Relaxed structures from a DFT study of a free-standing (001) film of 6 cation layers cut from θ (C2/m) Al2O3; indexed on a 11.8 × 2.9 × 5.6 Å cell, 2×1 cell, with 3 H2O taken up on each face per 34 Å² cell

They can include metastable forms, forms that only their symmetry keeps from distorting, and reference structures, such as a clean host or a free molecule. Many lattices were held, and may come from another functional. Learned potentials proposed many of the starting structures, and made any amorphous part.

A film (24 Al, 12 H and 42 O atoms), relaxed in r2SCAN+rVV10:
78
Lattice="5.8074 0 0 1.4518 5.8857 0 0 0 34.4" pbc="T T F"
H 4.421 4.706 7.017
O 3.478 4.799 7.188
H 3.367 5.736 7.473
H 0.607 1.437 7.891
H 3.704 1.849 7.954
O 1.484 1.367 8.297
O 4.521 1.551 8.37
H 3.007 4.007 8.617
H 5.658 3.082 8.833
O 2.911 3.681 9.546
O 5.789 3.761 9.511
Al 1.452 0.9 9.978
Al 4.358 0.904 9.981
O 4.358 5.856 10.244
O 1.45 5.842 10.255
Al 1.452 4.024 10.611
Al 4.348 4.037 10.65
O 1.447 2.188 11.244
O 4.359 2.182 11.265
O 2.904 4.179 11.981
O 5.806 4.187 11.969
Al 2.905 2.345 12.602
Al 5.805 2.346 12.598
O 2.901 0.51 12.929
O 5.808 0.511 12.933
Al 2.902 5.461 13.231
Al 5.807 5.464 13.227
O 1.45 2.671 13.736
O 4.356 2.673 13.742
O 2.903 5.054 14.932
O 5.807 5.055 14.93
Al 1.451 2.267 15.442
Al 4.355 2.266 15.445
O 2.902 1.327 15.732
O 5.807 1.327 15.734
Al 1.451 5.378 16.065
Al 4.355 5.377 16.065
O 1.451 3.55 16.695
O 4.355 3.55 16.696
O 2.903 5.536 17.419
O 5.807 5.537 17.418
Al 2.903 3.709 18.05
Al 5.807 3.709 18.049
O 2.903 1.874 18.381
O 5.806 1.874 18.381
Al 1.45 0.935 18.671
Al 4.355 0.934 18.671
O 1.451 4.03 19.185
O 4.355 4.032 19.182
O 1.449 0.529 20.375
O 4.357 0.529 20.375
Al 1.452 3.623 20.889
Al 4.356 3.625 20.884
O 2.905 2.69 21.182
O 5.806 2.692 21.189
Al 2.902 0.855 21.511
Al 5.808 0.855 21.516
O 1.451 4.9 22.147
O 4.356 4.907 22.133
O 1.451 1.021 22.858
O 4.36 1.014 22.856
Al 2.909 5.06 23.481
Al 5.807 5.056 23.489
O 2.898 3.24 23.863
O 5.801 3.241 23.887
Al 1.45 2.296 24.148
Al 4.347 2.294 24.121
O 1.456 5.331 24.6
O 4.36 5.416 24.564
H 0.056 0.112 25.299
H 4.337 5.076 25.494
O 1.428 1.621 25.751
O 4.376 1.773 25.79
H 3.534 1.393 26.083
H 0.724 1.946 26.321
H 4.299 3.311 26.654
O 4.307 4.251 26.955
H 3.457 4.389 27.383

A film (24 Al, 12 H and 42 O atoms), relaxed in r2SCAN+rVV10:
78
Lattice="5.8074 0 0 1.4518 5.8857 0 0 0 34" pbc="T T F"
H 1.535 4.706 6.984
O 6.396 4.794 7.131
H 6.274 5.731 7.41
H 3.503 1.429 7.825
H 0.794 1.844 7.889
O 4.38 1.361 8.232
O 1.61 1.544 8.307
H 5.906 4.002 8.554
H 2.745 3.072 8.771
O 2.877 3.755 9.446
O 5.807 3.674 9.482
Al 1.446 0.898 9.917
Al 4.347 0.894 9.912
O 1.446 5.849 10.179
O 4.346 5.835 10.19
Al 4.347 4.017 10.546
Al 1.436 4.031 10.586
O 1.447 2.176 11.201
O 4.342 2.182 11.179
O 2.895 4.181 11.904
O 5.799 4.173 11.916
Al 2.894 2.34 12.533
Al 5.802 2.339 12.537
O 2.897 0.506 12.868
O 5.797 0.504 12.864
Al 2.896 5.459 13.161
Al 5.798 5.456 13.165
O 1.445 2.669 13.677
O 4.347 2.666 13.67
O 2.896 5.053 14.865
O 5.8 5.052 14.868
Al 1.445 2.265 15.38
Al 4.348 2.266 15.377
O 2.897 1.325 15.669
O 5.8 1.325 15.667
Al 1.445 5.377 16
Al 4.348 5.376 16
O 1.446 3.549 16.632
O 4.349 3.549 16.629
O 2.898 5.536 17.353
O 5.802 5.536 17.355
Al 2.899 3.709 17.985
Al 5.803 3.709 17.985
O 2.9 1.874 18.317
O 5.802 1.874 18.315
Al 1.447 0.935 18.604
Al 4.351 0.935 18.607
O 1.448 4.032 19.12
O 4.352 4.033 19.117
O 1.448 0.529 20.307
O 4.354 0.532 20.314
Al 1.449 3.624 20.823
Al 4.354 3.627 20.819
O 2.903 2.693 21.121
O 5.804 2.691 21.116
Al 2.9 0.858 21.447
Al 5.807 0.857 21.451
O 1.451 4.902 22.081
O 4.353 4.91 22.068
O 1.446 1.021 22.784
O 4.359 1.015 22.806
Al 2.909 5.052 23.399
Al 5.806 5.065 23.439
O 2.9 3.234 23.805
O 5.808 3.247 23.794
Al 1.447 2.299 24.067
Al 4.354 2.304 24.072
O 1.469 5.328 24.539
O 4.346 5.409 24.503
H 0.149 0.124 25.215
H 4.249 5.082 25.432
O 1.284 1.653 25.678
O 4.322 1.838 25.752
H 2.1 1.354 26.095
H 5.199 1.769 26.158
H 3.883 3.353 26.575
O 3.767 4.291 26.857
H 2.822 4.381 27.016

A film (24 Al, 12 H and 42 O atoms), relaxed in r2SCAN+rVV10:
78
Lattice="5.8074 0 0 1.4518 5.8857 0 0 0 34.9" pbc="T T F"
H 2.322 3.546 6.992
O 2.73 3.129 7.753
H 2.082 2.463 8.14
H 3.941 1.901 8.549
H 0.474 1.298 8.768
O 1.389 1.414 9.093
O 4.585 1.501 9.142
H 2.893 3.753 9.356
H 5.715 3.07 9.619
O 2.91 3.686 10.332
O 5.803 3.763 10.289
Al 4.361 0.896 10.748
Al 1.455 0.888 10.755
O 1.453 5.837 11.042
O 4.363 5.851 11.017
Al 1.452 4.023 11.405
Al 4.358 4.032 11.414
O 1.451 2.178 12.025
O 4.364 2.177 12.031
O 2.91 4.174 12.749
O 5.81 4.18 12.746
Al 2.909 2.337 13.373
Al 5.81 2.336 13.371
O 2.906 0.502 13.704
O 5.813 0.504 13.711
Al 2.907 5.454 14.004
Al 5.812 5.457 14.004
O 1.456 2.667 14.51
O 4.36 2.666 14.513
O 2.908 5.047 15.707
O 5.811 5.049 15.706
Al 1.455 2.263 16.215
Al 4.359 2.262 16.218
O 2.907 1.322 16.506
O 5.812 1.322 16.507
Al 1.456 5.373 16.84
Al 4.36 5.373 16.84
O 1.456 3.545 17.47
O 4.36 3.545 17.47
O 2.908 5.532 18.192
O 5.812 5.533 18.194
Al 2.908 3.705 18.824
Al 5.812 3.705 18.823
O 2.909 1.87 19.156
O 5.811 1.87 19.155
Al 1.456 0.931 19.443
Al 4.361 0.93 19.447
O 1.457 4.028 19.958
O 4.361 4.03 19.956
O 1.456 0.526 21.146
O 4.362 0.528 21.153
Al 1.456 3.621 21.662
Al 4.362 3.624 21.658
O 2.911 2.69 21.959
O 5.811 2.688 21.955
Al 2.907 0.854 22.286
Al 5.814 0.854 22.29
O 1.459 4.898 22.92
O 4.361 4.906 22.908
O 1.455 1.018 23.624
O 4.367 1.012 23.645
Al 2.918 5.049 24.239
Al 5.814 5.062 24.277
O 2.908 3.23 24.646
O 5.815 3.243 24.633
Al 1.455 2.296 24.909
Al 4.362 2.3 24.911
O 4.356 5.406 25.342
O 1.477 5.325 25.377
H 0.157 0.115 26.058
H 4.265 5.082 26.273
O 1.295 1.649 26.519
O 4.331 1.836 26.593
H 2.114 1.356 26.935
H 5.21 1.764 26.996
H 3.915 3.355 27.419
O 3.817 4.292 27.709
H 2.882 4.391 27.908
